Relaxed structures from a DFT study of gaseous CF2CFCF2; name: pentafluoroallyl radical

They can include metastable forms and fragments. An ion may have rearranged or come apart. Learned potentials proposed many of the starting structures.

The neutral form of the molecule with SMILES F[C](F)C(F)=C(F)F (3 C and 5 F atoms, doublet), relaxed in ωB97X-D3(BJ):
8
pbc="F F F"
F -0.971 -1.517 -0.922
C -1.129 -0.516 -0.083
F -2.387 -0.287 0.224
C -0.108 0.333 0.289
F -0.43 1.319 1.14
C 1.207 0.275 -0.116
F 1.673 -0.636 -0.943
F 2.146 1.031 0.41

The cation of the molecule with SMILES F[C](F)C(F)=C(F)F (3 C and 5 F atoms, charge +1, singlet), relaxed in ωB97X-D3(BJ):
8
pbc="F F F"
F -2.021 -0.887 0.817
C -0.958 -0.757 0.148
F -0.721 -1.687 -0.682
C -0.128 0.34 0.331
F -0.47 1.251 1.22
C 1.049 0.516 -0.384
F 1.779 1.527 -0.194
F 1.469 -0.303 -1.257

The anion of the molecule with SMILES F[C](F)C(F)=C(F)F (3 C and 5 F atoms, charge -1, singlet), relaxed in ωB97X-D3(BJ):
8
pbc="F F F"
F -0.761 -1.719 -0.679
C -0.953 -0.657 0.106
F -2.191 -0.726 0.644
C -0.14 0.387 0.237
F -0.561 1.322 1.137
C 1.057 0.815 -0.519
F 1.421 -0.267 -1.359
F 2.128 0.845 0.434

The neutral form of the molecule with SMILES F[C]C(F)=C(F)F (3 C and 4 F atoms, singlet), relaxed in ωB97X-D3(BJ):
7
pbc="F F F"
F 2.444 0.153 -0.228
C 1.344 -0.576 -0.301
C 0.236 0.263 0.049
F 0.321 1.562 0.392
C -1.002 -0.284 0.032
F -2.071 0.391 0.326
F -1.272 -1.51 -0.271

The cation of the molecule with SMILES F[C]C(F)=C(F)F (3 C and 4 F atoms, charge +1, doublet), relaxed in ωB97X-D3(BJ):
7
pbc="F F F"
F 2.364 -0.086 0.898
C 1.136 -0.239 0.778
C 0.297 0.175 -0.214
F 0.701 0.849 -1.271
C -1.065 -0.136 -0.097
F -1.54 -0.779 0.881
F -1.894 0.215 -0.975

The anion of the molecule with SMILES F[C]C(F)=C(F)F (3 C and 4 F atoms, charge -1, doublet), relaxed in ωB97X-D3(BJ):
7
pbc="F F F"
F 2.526 -0.106 -0.076
C 1.291 -0.139 -0.75
C 0.291 0.065 0.161
F 0.495 0.274 1.518
C -1.088 0.232 -0.177
F -1.497 -0.135 -1.405
F -2.018 -0.192 0.728
